Relaxed point defects in LuGaO3 (Pnma)

Each is one defect in a periodic cell, named by the atoms that it adds and removes. Nearby atoms may have rearranged, and its site needn't be the most stable one. Unless it was free, the lattice is the bulk crystal's, which may come from another functional.

Ga in place of one O atom (Ga17Lu16O47, charge -2, atomic moments summing to 0.7 μB), loosely relaxed in r2SCAN:
80
Lattice="0 0 10.3525 -5.4981 -7.4937 5.1762 5.4981 -7.4937 5.1762" pbc="T T T"
O 0.219 -1.87 3.154
O 1.767 -4.149 3.51
O -0.891 -4.141 4.118
Ga 2.742 -3.774 5.153
Lu -0.405 -1.988 5.229
Lu 0.29 -5.62 5.252
O 2.505 -5.62 5.755
Ga -2.518 -5.621 5.85
O -4.508 -8.095 6.19
O 1.064 -7.874 6.175
O 1.064 -3.365 6.175
O 3.794 -7.907 6.763
O -1.573 -8.164 6.853
O -1.573 -3.076 6.853
O -0.083 -5.62 7.481
Lu 2.319 -9.333 7.625
Lu -3.141 -9.418 7.67
Ga -5.491 -7.496 7.749
Ga -0.037 -7.549 7.811
Lu 3.142 -5.62 7.84
Ga -0.037 -3.691 7.811
Lu -2.271 -5.62 8.329
O 0.251 -9.362 8.442
O 0.251 -1.878 8.441
O 1.619 -11.58 8.533
O 1.722 -7.085 8.746
O 1.722 -4.154 8.746
O -3.84 -7.063 8.808
O -1.068 -11.669 9.341
O 4.423 -7.033 9.32
O -1.051 -7.123 9.493
O -1.051 -4.116 9.494
O 2.973 -9.345 9.711
O -2.574 -9.381 9.77
Lu 0.364 -13.111 10.158
Lu 0.458 -5.62 10.19
Ga 2.53 -11.093 10.264
Ga 2.771 -7.482 10.327
Ga -2.825 -7.53 10.44
Lu -0.467 -9.299 10.487
Lu -0.468 -1.941 10.487
O 2.546 -5.62 10.922
O -3.032 -5.619 10.994
O -4.502 -8.025 11.279
O 1.074 -7.894 11.304
O 1.073 -3.347 11.304
O 0.99 -10.64 11.365
O -1.704 -10.828 11.94
O 3.788 -7.878 11.926
O -1.712 -7.965 11.969
O -1.711 -3.276 11.97
O -0.247 -5.62 12.241
O -0.234 -13.114 12.27
Lu -3.18 -9.401 12.8
Lu 2.357 -9.315 12.846
Ga 0.008 -11.238 12.925
Ga 5.454 -7.538 12.879
Ga 0.057 -7.449 12.899
Ga 0.057 -3.79 12.9
Lu 3.156 -5.619 13.014
Lu -2.32 -5.619 13.171
O 0.219 -9.369 13.506
O -3.879 -7.153 13.708
O 1.768 -7.09 13.862
O 1.659 -11.671 13.984
O -1.074 -11.701 14.497
O -0.891 -7.1 14.47
O 4.432 -7.062 14.518
O -2.525 -9.389 14.886
O 2.925 -9.353 14.946
Lu 0.354 -13.114 15.417
Ga -2.971 -7.641 15.439
Ga -2.727 -11.252 15.503
Ga 2.743 -7.465 15.505
Ga 2.672 -11.203 15.616
Lu -0.406 -9.25 15.582
O 0.996 -10.707 16.456
O -1.709 -10.855 17.102
O -0.248 -13.113 17.482
Ga -0.044 -11.194 18.055

Ga in place of one Lu atom (Ga17Lu15O48, charge -2), loosely relaxed in r2SCAN:
80
Lattice="0 0 10.3525 -5.4981 -7.4937 5.1762 5.4981 -7.4937 5.1762" pbc="T T T"
Ga 0.002 -3.741 2.584
O 0.22 -1.883 3.182
O 1.687 -4.193 3.57
O -1.067 -4.198 4.177
Lu 0.401 -5.62 5.07
Lu -0.401 -1.866 5.274
O -2.979 -5.62 5.799
O 2.528 -5.62 5.779
O -4.453 -7.935 6.125
O 1.055 -7.897 6.141
O 1.055 -3.342 6.142
O -1.64 -7.986 6.716
O -1.64 -3.254 6.715
O 3.823 -7.929 6.751
O -0.267 -5.62 7.144
Lu 2.372 -9.342 7.639
Lu -3.139 -9.347 7.664
Ga -5.461 -7.457 7.786
Ga -0.008 -7.501 7.751
Ga -0.008 -3.739 7.751
Lu -2.369 -5.62 7.905
Lu 3.158 -5.62 7.883
O 0.232 -9.369 8.372
O 0.232 -1.871 8.373
O -3.663 -7.244 8.576
O 1.693 -11.701 8.75
O 1.653 -7.04 8.74
O 1.653 -4.201 8.74
O -1.053 -7.08 9.345
O 4.335 -7.119 9.29
O -1.053 -4.161 9.345
O -1.074 -11.673 9.355
O 2.955 -9.383 9.741
O -2.532 -9.377 9.76
Lu 0.388 -13.114 10.205
Lu 0.344 -5.62 10.245
Ga -2.746 -11.244 10.342
Ga 2.74 -11.242 10.348
Ga 2.727 -7.503 10.339
Ga -2.84 -7.445 10.34
Ga 2.726 -3.737 10.339
Lu -0.421 -9.353 10.459
Lu -0.421 -1.887 10.46
O -2.732 -5.62 10.934
O 2.495 -5.62 10.939
O 1.045 -10.798 11.301
O 1.067 -7.939 11.336
O 1.067 -3.3 11.336
O -4.373 -8.059 11.398
O -1.674 -10.805 11.927
O -1.673 -7.944 11.946
O 3.824 -7.925 11.934
O -1.674 -3.296 11.946
O -0.212 -13.114 12.311
O -0.179 -5.62 12.363
Lu -3.125 -9.391 12.816
Lu 2.359 -9.387 12.841
Ga -5.477 -7.487 12.917
Ga 0.002 -7.499 12.937
Ga 0.037 -11.277 12.962
Lu -2.336 -5.62 13.02
Lu 3.143 -5.62 13.024
O 0.22 -9.357 13.534
O 1.834 -11.489 13.753
O -3.805 -7.031 13.926
O 1.687 -7.046 13.922
O -1.163 -11.615 14.467
O 4.424 -7.062 14.532
O -1.067 -7.042 14.529
O -2.543 -9.351 14.918
O 2.966 -9.358 14.936
Ga 0.147 -13.114 15.465
Ga 2.657 -11.29 15.516
Ga -2.758 -7.491 15.524
Ga 2.753 -7.49 15.518
Lu -0.401 -9.373 15.626
O 1.124 -10.675 16.574
O -1.675 -10.81 17.11
O -0.239 -13.114 17.603
Ga 0.021 -11.247 18.093

Ga in place of one Lu atom (Ga17Lu15O48, charge -1, atomic moments summing to 0.8 μB), loosely relaxed in r2SCAN:
80
Lattice="0 0 10.3525 -5.4981 -7.4937 5.1762 5.4981 -7.4937 5.1762" pbc="T T T"
O 0.215 -1.876 3.174
O 1.676 -4.192 3.571
O -1.07 -4.195 4.173
Lu 0.389 -5.62 5.07
Lu -0.39 -1.89 5.275
O -2.972 -5.62 5.787
O 2.534 -5.62 5.764
O -4.445 -7.931 6.117
O 1.065 -7.894 6.152
O 1.066 -3.346 6.153
O -1.65 -7.964 6.726
O -1.649 -3.275 6.726
O 3.83 -7.901 6.78
O -0.243 -5.62 7.16
Lu 2.369 -9.341 7.632
Lu -3.134 -9.341 7.667
Ga -5.446 -7.458 7.79
Ga -0.006 -7.494 7.761
Ga -0.006 -3.746 7.761
Lu -2.366 -5.62 7.895
Lu 3.149 -5.62 7.856
O 0.236 -9.358 8.375
O 0.236 -1.882 8.375
O -3.688 -7.217 8.606
O 1.675 -11.705 8.733
O 1.692 -7.043 8.743
O 1.692 -4.196 8.743
O -1.067 -11.707 9.322
O -1.052 -7.067 9.361
O 4.432 -7.041 9.387
O -1.052 -4.174 9.361
O 2.979 -9.367 9.727
O -2.52 -9.392 9.764
Lu 0.401 -13.114 10.238
Lu 0.38 -5.62 10.23
Ga -2.739 -11.248 10.34
Ga 2.744 -11.243 10.334
Ga -2.836 -7.453 10.338
Ga 2.734 -7.507 10.354
Ga 2.733 -3.733 10.354
Lu -0.408 -9.348 10.461
Lu -0.408 -1.892 10.46
O -2.926 -5.62 10.924
O 2.516 -5.62 10.95
O 1.053 -10.802 11.294
O 1.07 -7.937 11.339
O 1.069 -3.303 11.34
O -4.391 -8.047 11.376
O -1.684 -7.934 11.941
O 3.823 -7.939 11.938
O -1.684 -3.307 11.941
O -1.668 -10.833 11.957
O -0.208 -13.114 12.334
O -0.212 -5.62 12.326
Lu -3.129 -9.393 12.808
Lu 2.364 -9.393 12.843
Ga -5.483 -7.503 12.907
Ga -0.004 -7.492 12.934
Ga -0.005 -3.748 12.934
Ga 0.052 -11.276 12.966
Lu -2.354 -5.62 12.993
Lu 3.128 -5.62 13.045
O 0.216 -9.364 13.527
O 1.81 -11.517 13.782
O -3.823 -7.028 13.909
O 1.676 -7.047 13.924
O -1.07 -7.046 14.525
O 4.431 -7.027 14.498
O -1.067 -11.693 14.563
O -2.52 -9.367 14.904
O 2.978 -9.342 14.94
Ga 0.012 -13.113 15.504
Ga 2.662 -11.281 15.514
Ga -2.755 -7.49 15.511
Ga 2.759 -7.486 15.516
Lu -0.39 -9.349 15.628
O 1.105 -10.688 16.552
O -1.675 -10.795 17.115
O -0.256 -13.114 17.416
Ga 0.015 -11.231 18.083
